Relaxed structures: I4/mcm Mo5Ge3(110) on Fm-3m HfO2(110)

2 cells of Mo5Ge3(110) on 4 of HfO2(110), with [001] along [001]; the film is strained by +2.5% and +1.7% in the plane and −1.3% along its normal. The learned potential PET-MAD placed the film on the substrate, for up to three pairs of terminations. DFT then relaxed up to 6 Å on each side of the interface, with the rest of the substrate held and the rest of the film rigid, and the same atoms of each slab alone.

The interface (24 Ge, 44 Hf, 40 Mo and 88 O atoms), relaxed in r2SCAN+rVV10:
196
Lattice="0 5.0379 0 -14.2494 0 0 0 0 46.08" pbc="T T F"
O -12.468 1.212 6.653
O -8.905 1.212 6.653
O -5.343 1.212 6.653
O -1.781 1.212 6.653
O -12.468 3.824 6.651
O -8.905 3.824 6.651
O -5.343 3.824 6.651
O -1.781 3.824 6.651
Hf -10.686 5.034 6.908
Hf -7.124 5.034 6.908
Hf -3.561 5.034 6.908
Hf 0.001 5.034 6.908
Hf -12.466 2.517 8.306
Hf -8.904 2.517 8.306
Hf -5.342 2.517 8.306
Hf -1.779 2.517 8.306
O -10.686 1.262 8.478
O -7.124 1.262 8.478
O -3.561 1.262 8.478
O 0.001 1.262 8.478
O -14.248 3.763 8.477
O -10.685 3.763 8.477
O -7.123 3.763 8.477
O -3.56 3.763 8.477
Hf -10.688 0 10.33
Hf -7.125 0 10.33
Hf -3.563 0 10.33
Hf -0.001 0 10.33
O -12.467 1.262 10.258
O -8.905 1.262 10.258
O -5.343 1.262 10.258
O -1.78 1.262 10.258
O -12.468 3.783 10.258
O -8.905 3.783 10.258
O -5.343 3.783 10.258
O -1.781 3.783 10.258
O -10.687 1.26 12.043
O -7.125 1.26 12.043
O -3.562 1.26 12.043
O 0 1.26 12.043
Hf -12.468 2.519 12.043
Hf -8.906 2.519 12.043
Hf -5.343 2.519 12.043
Hf -1.781 2.519 12.043
O -10.687 3.779 12.043
O -7.125 3.779 12.043
O -3.562 3.779 12.043
O 0 3.779 12.043
Hf -10.687 0 13.824
Hf -7.125 0 13.824
Hf -3.562 0 13.824
Hf 0 0 13.824
O -12.468 1.26 13.824
O -8.906 1.26 13.824
O -5.343 1.26 13.824
O -1.781 1.26 13.824
O -12.468 3.779 13.824
O -8.906 3.779 13.824
O -5.343 3.779 13.824
O -1.781 3.779 13.824
O -10.687 1.26 15.606
O -7.125 1.26 15.606
O -3.562 1.26 15.606
O 0 1.26 15.606
Hf -12.468 2.519 15.606
Hf -8.906 2.519 15.606
Hf -5.343 2.519 15.606
Hf -1.781 2.519 15.606
O -10.687 3.779 15.606
O -7.125 3.779 15.606
O -3.562 3.779 15.606
O 0 3.779 15.606
Hf -10.687 0 17.387
Hf -7.125 0 17.387
Hf -3.562 0 17.387
Hf 0 0 17.387
O -12.468 1.26 17.387
O -8.906 1.26 17.387
O -5.343 1.26 17.387
O -1.781 1.26 17.387
O -12.468 3.779 17.387
O -8.906 3.779 17.387
O -5.343 3.779 17.387
O -1.781 3.779 17.387
O -10.687 1.26 19.168
O -7.125 1.26 19.168
O -3.562 1.26 19.168
O 0 1.26 19.168
Hf -12.468 2.519 19.168
Hf -8.906 2.519 19.168
Hf -5.343 2.519 19.168
Hf -1.781 2.519 19.168
O -10.687 3.779 19.168
O -7.125 3.779 19.168
O -3.562 3.779 19.168
O 0 3.779 19.168
Hf -10.687 0.013 20.908
Hf -7.125 0 20.948
Hf -0.001 0.001 20.948
O -12.422 1.179 20.909
O -8.952 1.178 20.909
O -5.298 3.867 20.908
O -1.827 3.869 20.908
Hf -3.563 5.027 20.908
O -5.431 1.353 21.001
O -1.693 1.354 21.002
O -12.555 3.692 21.001
O -8.819 3.691 21.001
O -3.562 1.228 22.624
O -10.687 3.805 22.623
O -14.088 1.242 22.783
O -7.286 1.243 22.782
O -10.687 1.331 22.805
Hf -5.356 2.465 22.815
Hf -1.769 2.465 22.817
Hf -12.482 2.571 22.813
Hf -8.893 2.571 22.815
O -3.563 3.702 22.806
O -6.965 3.79 22.781
O -0.16 3.789 22.78
Hf -3.563 0.013 24.332
O -5.357 1.147 24.329
O -1.768 1.146 24.329
O -12.482 3.889 24.328
O -8.893 3.892 24.328
Hf -10.689 5.021 24.331
Hf -7.124 5.037 24.491
Hf 0 5.036 24.491
O -12.479 1.277 24.811
O -8.894 1.278 24.81
O -5.357 3.759 24.81
O -1.768 3.759 24.809
Mo -11.938 1.303 26.823
Mo -9.434 1.304 26.823
Mo -4.812 3.732 26.822
Mo -2.316 3.732 26.823
Ge -3.562 1.266 26.861
Ge -10.685 3.769 26.86
Mo -6.009 1.194 27.88
Mo -1.114 1.195 27.88
Mo -13.132 3.842 27.88
Mo -8.239 3.844 27.88
Ge -13.066 1.305 29.095
Ge -8.306 1.306 29.094
Ge -5.941 3.731 29.094
Ge -1.181 3.732 29.092
Mo -10.687 0.018 29.197
Mo -10.686 2.527 29.218
Mo -3.562 2.508 29.219
Mo -3.561 5.018 29.198
Mo -6.016 1.237 30.411
Mo -1.107 1.241 30.41
Mo -13.141 3.795 30.412
Mo -8.231 3.8 30.411
Ge -3.562 1.223 31.474
Mo -12.099 1.28 31.511
Mo -9.274 1.28 31.511
Ge -10.686 3.812 31.474
Mo -4.974 3.755 31.512
Mo -2.149 3.755 31.51
Ge -0.001 0 32.553
Ge -7.126 2.519 32.553
Ge 0 2.519 32.567
Ge -7.124 5.037 32.567
Mo -4.94 1.257 33.606
Mo -2.184 1.258 33.607
Mo -12.065 3.776 33.606
Mo -9.309 3.777 33.607
Ge -10.684 1.258 33.677
Ge -3.559 3.777 33.677
Mo -13.134 1.254 34.641
Mo -8.237 1.258 34.644
Mo -6.009 3.773 34.641
Mo -1.112 3.777 34.644
Mo -10.685 0.009 35.992
Ge -5.982 1.255 35.967
Ge -1.137 1.261 35.968
Mo -10.686 2.512 35.991
Mo -3.561 2.529 35.992
Ge -13.107 3.774 35.967
Ge -8.261 3.78 35.968
Mo -3.561 5.031 35.991
Mo -13.067 1.255 37.297
Mo -8.299 1.259 37.297
Mo -5.942 3.774 37.297
Mo -1.174 3.778 37.297
Mo -4.965 1.26 38.281
Mo -2.149 1.252 38.284
Mo -12.09 3.779 38.281
Mo -9.274 3.771 38.284
Ge -10.682 1.258 38.429
Ge -3.557 3.778 38.429
Ge -14.241 0.002 39.323
Ge -7.123 0.001 39.313
Ge -14.248 2.52 39.313
Ge -7.116 2.521 39.323

The strained slab of I4/mcm Mo5Ge3(110) alone (24 Ge and 40 Mo atoms), relaxed in r2SCAN+rVV10:
64
Lattice="0 5.0379 0 -14.2494 0 0 0 0 25.92" pbc="T T F"
Ge -3.567 1.252 6.497
Ge -10.681 3.771 6.497
Mo -11.859 1.253 6.895
Mo -9.5 1.252 6.894
Mo -4.75 3.772 6.894
Mo -2.39 3.771 6.895
Mo -5.92 1.252 7.894
Mo -1.21 1.252 7.894
Mo -13.038 3.772 7.894
Mo -8.328 3.772 7.894
Ge -13.123 1.252 9.055
Ge -8.252 1.253 9.061
Mo -10.686 2.514 9.089
Mo -3.563 2.509 9.089
Ge -5.996 3.771 9.062
Ge -1.125 3.771 9.055
Mo -10.687 5.029 9.089
Mo -3.562 5.032 9.089
Mo -6.012 1.25 10.411
Mo -1.112 1.255 10.408
Mo -13.136 3.769 10.409
Mo -8.237 3.774 10.41
Mo -12.088 1.252 11.441
Mo -9.286 1.252 11.444
Ge -3.562 1.252 11.405
Ge -10.687 3.771 11.405
Mo -4.962 3.771 11.444
Mo -2.161 3.77 11.44
Ge -7.126 2.512 12.51
Ge 0 2.512 12.524
Ge -7.125 5.031 12.524
Ge -0.001 5.031 12.51
Ge -10.684 1.252 13.634
Mo -4.94 1.25 13.563
Mo -2.184 1.252 13.564
Mo -12.065 3.769 13.563
Mo -9.309 3.771 13.564
Ge -3.559 3.771 13.634
Mo -13.134 1.247 14.598
Mo -8.237 1.252 14.602
Mo -6.009 3.766 14.598
Mo -1.112 3.771 14.602
Mo -10.686 0.003 15.949
Ge -5.982 1.248 15.924
Ge -1.137 1.254 15.925
Mo -10.686 2.506 15.948
Mo -3.561 2.522 15.949
Ge -13.107 3.767 15.924
Ge -8.262 3.773 15.925
Mo -3.561 5.024 15.948
Mo -13.067 1.249 17.254
Mo -8.299 1.253 17.254
Mo -5.942 3.768 17.254
Mo -1.174 3.772 17.254
Mo -2.149 1.245 18.241
Mo -4.966 1.254 18.238
Mo -12.09 3.773 18.238
Mo -9.274 3.764 18.241
Ge -10.682 1.252 18.386
Ge -3.557 3.771 18.386
Ge -14.248 2.514 19.271
Ge -7.116 2.514 19.28
Ge -14.241 5.033 19.28
Ge -7.123 5.033 19.271

The interface (24 Ge, 44 Hf, 40 Mo and 88 O atoms), relaxed in r2SCAN+rVV10:
196
Lattice="0 5.0379 0 -14.2494 0 0 0 0 46.08" pbc="T T F"
O -12.468 1.212 6.604
O -8.905 1.212 6.604
O -5.343 1.212 6.604
O -1.781 1.212 6.604
O -12.468 3.824 6.601
O -8.905 3.824 6.601
O -5.343 3.824 6.601
O -1.781 3.824 6.601
Hf -10.686 5.034 6.859
Hf -7.124 5.034 6.859
Hf -3.561 5.034 6.859
Hf 0.001 5.034 6.859
Hf -12.466 2.517 8.257
Hf -8.904 2.517 8.257
Hf -5.342 2.517 8.257
Hf -1.779 2.517 8.257
O -10.686 1.262 8.429
O -7.124 1.262 8.429
O -3.561 1.262 8.429
O 0.001 1.262 8.429
O -14.248 3.763 8.428
O -10.685 3.763 8.428
O -7.123 3.763 8.428
O -3.56 3.763 8.428
O -12.467 1.262 10.209
O -8.905 1.262 10.209
O -5.343 1.262 10.209
O -1.78 1.262 10.209
O -12.468 3.783 10.208
O -8.905 3.783 10.208
O -5.343 3.783 10.208
O -1.781 3.783 10.208
Hf -10.688 0 10.28
Hf -7.125 0 10.28
Hf -3.563 0 10.28
Hf -0.001 0 10.28
O -10.687 1.26 11.994
O -7.125 1.26 11.994
O -3.562 1.26 11.994
O 0 1.26 11.994
Hf -12.468 2.519 11.994
Hf -8.906 2.519 11.994
Hf -5.343 2.519 11.994
Hf -1.781 2.519 11.994
O -10.687 3.779 11.994
O -7.125 3.779 11.994
O -3.562 3.779 11.994
O 0 3.779 11.994
Hf -10.687 0 13.775
Hf -7.125 0 13.775
Hf -3.562 0 13.775
Hf 0 0 13.775
O -12.468 1.26 13.775
O -8.906 1.26 13.775
O -5.343 1.26 13.775
O -1.781 1.26 13.775
O -12.468 3.779 13.775
O -8.906 3.779 13.775
O -5.343 3.779 13.775
O -1.781 3.779 13.775
O -10.687 1.26 15.556
O -7.125 1.26 15.556
O -3.562 1.26 15.556
O 0 1.26 15.556
Hf -12.468 2.519 15.556
Hf -8.906 2.519 15.556
Hf -5.343 2.519 15.556
Hf -1.781 2.519 15.556
O -10.687 3.779 15.556
O -7.125 3.779 15.556
O -3.562 3.779 15.556
O 0 3.779 15.556
Hf -10.687 0 17.338
Hf -7.125 0 17.338
Hf -3.562 0 17.338
Hf 0 0 17.338
O -12.468 1.26 17.338
O -8.906 1.26 17.338
O -5.343 1.26 17.338
O -1.781 1.26 17.338
O -12.468 3.779 17.338
O -8.906 3.779 17.338
O -5.343 3.779 17.338
O -1.781 3.779 17.338
O -10.687 1.26 19.119
O -7.125 1.26 19.119
O -3.562 1.26 19.119
O 0 1.26 19.119
Hf -12.468 2.519 19.119
Hf -8.906 2.519 19.119
Hf -5.343 2.519 19.119
Hf -1.781 2.519 19.119
O -10.687 3.779 19.119
O -7.125 3.779 19.119
O -3.562 3.779 19.119
O 0 3.779 19.119
O -12.411 1.299 20.845
O -8.988 1.304 20.843
O -5.316 4.016 20.768
O -1.813 4.03 20.761
Hf -10.707 0.041 20.875
Hf -7.033 0.02 20.876
O -12.563 3.822 20.926
O -8.801 3.838 20.945
Hf -3.571 5.035 20.885
Hf -0.066 5.036 20.927
O -5.435 1.48 21.032
O -1.653 1.488 21.059
O -10.704 3.685 22.488
Hf -12.529 2.542 22.587
Hf -8.916 2.552 22.564
O -3.596 1.044 22.736
O -3.531 3.531 22.678
O -0.184 3.578 22.725
O -7.393 1.129 22.772
O -10.691 1.177 22.822
O -6.934 3.606 22.785
O -13.884 0.991 22.889
Hf -1.792 2.284 22.998
Hf -5.319 2.219 23.075
O -1.735 0.736 24.247
O -5.465 0.615 24.321
O -8.985 3.542 24.318
O -12.425 3.553 24.309
Hf -10.711 4.775 24.337
Hf -3.546 4.73 24.374
Hf -7.424 4.893 24.369
Hf -14.16 4.779 24.608
O -4.775 3.119 24.911
O -1.871 3.433 24.888
O -9.069 0.902 25.029
O -12.246 0.77 25.18
Ge -14.153 2.062 26.254
Ge -6.939 4.442 26.875
Ge -3.308 0.81 27.036
Ge -10.63 3.26 27.041
Mo -9.17 0.781 27.127
Mo -4.74 3.155 27.074
Mo -1.977 3.409 27.09
Mo -11.989 0.696 27.186
Mo -0.933 0.617 28.082
Mo -13.011 3.392 28.099
Mo -5.655 1.054 28.202
Mo -8.331 2.939 28.238
Mo -3.339 2.031 29.449
Mo -10.583 4.522 29.447
Mo -3.4 4.536 29.411
Ge -8.137 0.608 29.481
Ge -12.982 0.77 29.506
Mo -10.624 1.979 29.475
Ge -1.005 3.25 29.462
Ge -5.812 3.37 29.459
Mo -0.971 0.747 30.805
Mo -5.85 0.779 30.785
Mo -8.101 3.216 30.797
Mo -13 3.269 30.806
Mo -11.919 0.744 31.841
Mo -9.159 0.74 31.839
Ge -3.416 0.745 31.77
Ge -10.54 3.264 31.77
Mo -4.794 3.263 31.841
Mo -2.034 3.259 31.839
Ge -14.104 2.005 32.894
Ge -6.981 2.005 32.88
Ge -14.105 4.524 32.88
Ge -6.979 4.524 32.894
Mo -4.795 0.743 33.933
Mo -2.039 0.745 33.934
Mo -11.919 3.262 33.933
Mo -9.164 3.264 33.934
Ge -10.539 0.745 34.004
Ge -3.414 3.264 34.004
Mo -8.096 0.723 34.981
Mo -12.984 0.763 34.975
Mo -0.971 3.242 34.981
Mo -5.86 3.282 34.975
Ge -0.981 0.691 36.274
Ge -5.846 0.801 36.275
Mo -10.514 1.996 36.331
Mo -3.443 2.018 36.33
Ge -8.106 3.21 36.274
Ge -12.971 3.32 36.275
Mo -10.568 4.537 36.33
Mo -3.39 4.515 36.331
Mo -8.143 0.575 37.637
Mo -12.934 0.91 37.638
Mo -1.018 3.094 37.637
Mo -5.81 3.429 37.638
Mo -2.035 0.722 38.537
Mo -4.785 0.757 38.538
Mo -9.16 3.241 38.537
Mo -11.91 3.276 38.538
Ge -10.537 0.74 38.789
Ge -3.412 3.259 38.789
Ge -6.973 2 39.432
Ge -14.098 4.519 39.432

The strained slab of I4/mcm Mo5Ge3(110) alone (24 Ge and 40 Mo atoms), relaxed in r2SCAN+rVV10:
64
Lattice="0 5.0379 0 -14.2494 0 0 0 0 26.88" pbc="T T F"
Ge -14.075 2.322 6.877
Ge -6.951 4.841 6.877
Ge -3.389 1.061 7.516
Ge -10.514 3.58 7.516
Mo -9.158 1.025 7.805
Mo -11.869 1.097 7.806
Mo -2.034 3.544 7.805
Mo -4.745 3.616 7.806
Mo -0.965 0.919 8.722
Mo -5.813 1.206 8.722
Mo -8.09 3.438 8.722
Mo -12.938 3.725 8.722
Mo -10.547 2.334 9.997
Mo -3.357 2.311 9.997
Mo -10.482 4.83 9.997
Mo -3.423 4.853 9.998
Ge -8.1 1.036 10.052
Ge -12.928 1.089 10.054
Ge -5.803 3.608 10.054
Ge -0.976 3.554 10.052
Mo -0.952 1.037 11.339
Mo -5.828 1.087 11.341
Mo -12.953 3.606 11.341
Mo -8.076 3.556 11.339
Ge -3.39 1.064 12.325
Ge -10.515 3.583 12.325
Mo -11.893 1.063 12.396
Mo -9.134 1.059 12.394
Mo -4.769 3.582 12.396
Mo -2.009 3.578 12.394
Ge -14.079 2.324 13.449
Ge -6.955 2.324 13.435
Ge -14.08 4.843 13.435
Ge -6.954 4.843 13.449
Mo -4.769 1.062 14.488
Mo -2.013 1.064 14.489
Mo -11.894 3.581 14.488
Mo -9.138 3.583 14.489
Ge -10.513 1.064 14.559
Ge -3.389 3.583 14.559
Mo -8.07 1.042 15.536
Mo -12.959 1.082 15.53
Mo -5.834 3.601 15.53
Mo -0.946 3.561 15.536
Ge -0.956 1.01 16.829
Ge -5.821 1.12 16.83
Ge -8.081 3.529 16.829
Ge -12.945 3.639 16.83
Mo -10.489 2.315 16.886
Mo -3.418 2.337 16.884
Mo -3.364 4.834 16.886
Mo -10.542 4.856 16.884
Mo -8.117 0.894 18.192
Mo -12.909 1.229 18.193
Mo -0.993 3.413 18.192
Mo -5.784 3.748 18.193
Mo -2.01 1.041 19.092
Mo -4.76 1.076 19.093
Mo -11.885 3.595 19.093
Mo -9.134 3.56 19.092
Ge -10.512 1.059 19.344
Ge -3.387 3.578 19.344
Ge -6.948 2.319 19.987
Ge -14.072 4.838 19.987

The interface (24 Ge, 44 Hf, 40 Mo and 88 O atoms), relaxed in r2SCAN+rVV10:
196
Lattice="0 5.0379 0 -14.2494 0 0 0 0 46.08" pbc="T T F"
O -12.468 1.212 6.675
O -8.905 1.212 6.675
O -5.343 1.212 6.675
O -1.781 1.212 6.675
O -12.468 3.824 6.672
O -8.905 3.824 6.672
O -5.343 3.824 6.672
O -1.781 3.824 6.672
Hf -10.686 5.034 6.929
Hf -7.124 5.034 6.929
Hf -3.561 5.034 6.929
Hf 0.001 5.034 6.929
Hf -12.466 2.517 8.327
Hf -8.904 2.517 8.327
Hf -5.342 2.517 8.327
Hf -1.779 2.517 8.327
O -10.686 1.262 8.499
O -7.124 1.262 8.499
O -3.561 1.262 8.499
O 0.001 1.262 8.499
O -14.248 3.763 8.498
O -10.685 3.763 8.498
O -7.123 3.763 8.498
O -3.56 3.763 8.498
O -12.467 1.262 10.279
O -8.905 1.262 10.279
O -5.343 1.262 10.279
O -1.78 1.262 10.279
O -12.468 3.783 10.279
O -8.905 3.783 10.279
O -5.343 3.783 10.279
O -1.781 3.783 10.279
Hf -10.688 0 10.351
Hf -7.125 0 10.351
Hf -3.563 0 10.351
Hf -0.001 0 10.351
O -10.687 1.26 12.064
O -7.125 1.26 12.064
O -3.562 1.26 12.064
O 0 1.26 12.064
Hf -12.468 2.519 12.064
Hf -8.906 2.519 12.064
Hf -5.343 2.519 12.064
Hf -1.781 2.519 12.064
O -10.687 3.779 12.064
O -7.125 3.779 12.064
O -3.562 3.779 12.064
O 0 3.779 12.064
Hf -10.687 0 13.846
Hf -7.125 0 13.846
Hf -3.562 0 13.846
Hf 0 0 13.846
O -12.468 1.26 13.846
O -8.906 1.26 13.846
O -5.343 1.26 13.846
O -1.781 1.26 13.846
O -12.468 3.779 13.846
O -8.906 3.779 13.846
O -5.343 3.779 13.846
O -1.781 3.779 13.846
O -10.687 1.26 15.627
O -7.125 1.26 15.627
O -3.562 1.26 15.627
O 0 1.26 15.627
Hf -12.468 2.519 15.627
Hf -8.906 2.519 15.627
Hf -5.343 2.519 15.627
Hf -1.781 2.519 15.627
O -10.687 3.779 15.627
O -7.125 3.779 15.627
O -3.562 3.779 15.627
O 0 3.779 15.627
Hf -10.687 0 17.408
Hf -7.125 0 17.408
Hf -3.562 0 17.408
Hf 0 0 17.408
O -12.468 1.26 17.408
O -8.906 1.26 17.408
O -5.343 1.26 17.408
O -1.781 1.26 17.408
O -12.468 3.779 17.408
O -8.906 3.779 17.408
O -5.343 3.779 17.408
O -1.781 3.779 17.408
O -10.687 1.26 19.189
O -7.125 1.26 19.189
O -3.562 1.26 19.189
O 0 1.26 19.189
Hf -12.468 2.519 19.189
Hf -8.906 2.519 19.189
Hf -5.343 2.519 19.189
Hf -1.781 2.519 19.189
O -10.687 3.779 19.189
O -7.125 3.779 19.189
O -3.562 3.779 19.189
O 0 3.779 19.189
O -12.475 1.019 20.8
O -5.355 1.05 20.822
Hf -14.224 5.027 20.923
Hf -7.101 5.029 20.931
O -8.972 3.595 20.952
O -1.853 3.592 20.963
Hf -10.687 5.005 20.964
Hf -3.555 5.016 20.975
O -8.895 1.102 21.087
O -1.756 1.101 21.075
O -12.382 3.586 21.083
O -5.26 3.612 21.087
O -14.118 1.428 22.719
O -10.87 1.406 22.716
O -7.001 1.411 22.719
O -3.708 1.382 22.697
O -7.248 3.912 22.708
O -0.104 3.941 22.705
Hf -8.883 2.491 22.814
Hf -1.755 2.478 22.823
Hf -5.332 2.626 22.933
Hf -12.483 2.69 22.966
O -10.481 3.914 22.98
O -3.353 3.883 23.005
O -1.873 0.941 24.268
O -8.977 0.959 24.252
Hf -14.199 0.143 24.367
Hf -7.068 0.099 24.359
Hf -3.761 0.164 24.531
Hf -10.88 0.253 24.479
O -5.384 3.907 24.502
O -12.483 3.988 24.5
O -5.368 1.34 24.658
O -12.511 1.415 24.705
O -8.298 3.431 24.906
O -1.046 3.369 24.861
Ge -8.181 3.076 26.702
Ge -1.052 3.177 26.683
Ge -0.833 0.654 26.943
Ge -7.888 0.629 26.965
Ge -11.475 4.377 27.53
Ge -4.37 1.889 27.568
Mo -10.255 1.815 27.835
Mo -12.8 1.905 27.76
Mo -5.655 4.376 27.786
Mo -3.128 4.453 27.805
Mo -13.838 4.281 28.735
Mo -2.024 1.928 28.824
Mo -6.697 1.994 28.775
Mo -9.13 4.346 28.808
Mo -11.495 0.578 30.039
Mo -4.368 0.66 30.062
Ge -13.879 1.82 30.079
Ge -9.067 1.872 30.097
Mo -11.48 3.122 30.063
Mo -4.361 3.163 30.08
Ge -1.946 4.41 30.09
Ge -6.765 4.463 30.094
Mo -6.822 1.905 31.421
Mo -1.893 1.886 31.414
Mo -13.944 4.372 31.407
Mo -9.024 4.404 31.423
Ge -4.363 1.885 32.388
Ge -11.488 4.404 32.388
Mo -12.866 1.884 32.459
Mo -10.106 1.88 32.457
Mo -5.741 4.403 32.459
Mo -2.982 4.399 32.457
Ge -7.926 0.626 33.511
Ge -0.803 0.626 33.498
Ge -7.928 3.145 33.498
Ge -0.802 3.145 33.511
Ge -11.486 1.889 34.596
Mo -5.734 1.884 34.572
Mo -2.993 1.887 34.57
Mo -12.859 4.403 34.572
Mo -10.117 4.406 34.57
Ge -4.362 4.408 34.596
Mo -13.904 1.878 35.603
Mo -9.069 1.888 35.605
Mo -6.779 4.397 35.603
Mo -1.945 4.407 35.605
Mo -11.488 0.636 36.925
Mo -4.364 0.623 36.925
Ge -6.823 1.878 36.941
Ge -1.901 1.891 36.938
Mo -11.489 3.142 36.925
Mo -4.364 3.156 36.925
Ge -13.947 4.397 36.941
Ge -9.026 4.41 36.938
Mo -13.799 1.876 38.165
Mo -9.172 1.889 38.167
Mo -6.674 4.395 38.165
Mo -2.047 4.408 38.167
Mo -5.533 1.881 39.094
Mo -3.186 1.887 39.091
Mo -12.658 4.4 39.094
Mo -10.31 4.406 39.091
Ge -11.482 1.884 39.379
Ge -4.357 4.403 39.379

The strained slab of I4/mcm Mo5Ge3(110) alone (24 Ge and 40 Mo atoms), relaxed in r2SCAN+rVV10:
64
Lattice="0 5.0379 0 -14.2494 0 0 0 0 25.92" pbc="T T F"
Ge -7.826 0.648 6.67
Ge -0.702 0.647 6.673
Ge -7.826 3.166 6.673
Ge -0.702 3.167 6.67
Ge -4.264 1.906 7.479
Ge -11.389 4.424 7.479
Mo -12.727 1.907 7.693
Mo -10.051 1.905 7.692
Mo -5.602 4.426 7.693
Mo -2.926 4.424 7.692
Mo -6.645 1.905 8.711
Mo -1.883 1.908 8.711
Mo -13.77 4.424 8.711
Mo -9.008 4.426 8.711
Mo -11.389 0.635 9.961
Mo -4.264 0.658 9.961
Ge -13.788 1.906 9.993
Ge -8.99 1.908 9.991
Mo -11.389 3.178 9.961
Mo -4.265 3.155 9.961
Ge -6.663 4.425 9.993
Ge -1.865 4.427 9.991
Mo -6.726 1.904 11.318
Mo -1.803 1.909 11.316
Mo -13.851 4.423 11.318
Mo -8.928 4.428 11.316
Ge -4.265 1.907 12.287
Ge -11.39 4.426 12.287
Mo -12.768 1.907 12.358
Mo -10.008 1.903 12.357
Mo -5.644 4.426 12.358
Mo -2.884 4.422 12.357
Ge -7.829 0.649 13.411
Ge -0.705 0.649 13.397
Ge -7.83 3.168 13.397
Ge -0.704 3.168 13.411
Ge -11.389 1.912 14.495
Mo -5.636 1.907 14.471
Mo -2.895 1.91 14.469
Mo -12.761 4.426 14.471
Mo -10.02 4.429 14.469
Ge -4.264 4.431 14.495
Mo -13.806 1.901 15.502
Mo -8.971 1.911 15.505
Mo -6.682 4.42 15.502
Mo -1.847 4.43 15.505
Mo -4.266 0.646 16.825
Mo -11.39 0.659 16.825
Ge -6.725 1.901 16.841
Ge -1.803 1.914 16.838
Mo -11.391 3.165 16.825
Mo -4.266 3.178 16.825
Ge -13.849 4.42 16.841
Ge -8.928 4.433 16.838
Mo -13.701 1.899 18.065
Mo -9.074 1.912 18.066
Mo -6.576 4.418 18.065
Mo -1.949 4.431 18.066
Mo -5.435 1.904 18.994
Mo -3.088 1.91 18.991
Mo -12.56 4.423 18.994
Mo -10.212 4.429 18.991
Ge -11.384 1.906 19.279
Ge -4.259 4.425 19.279
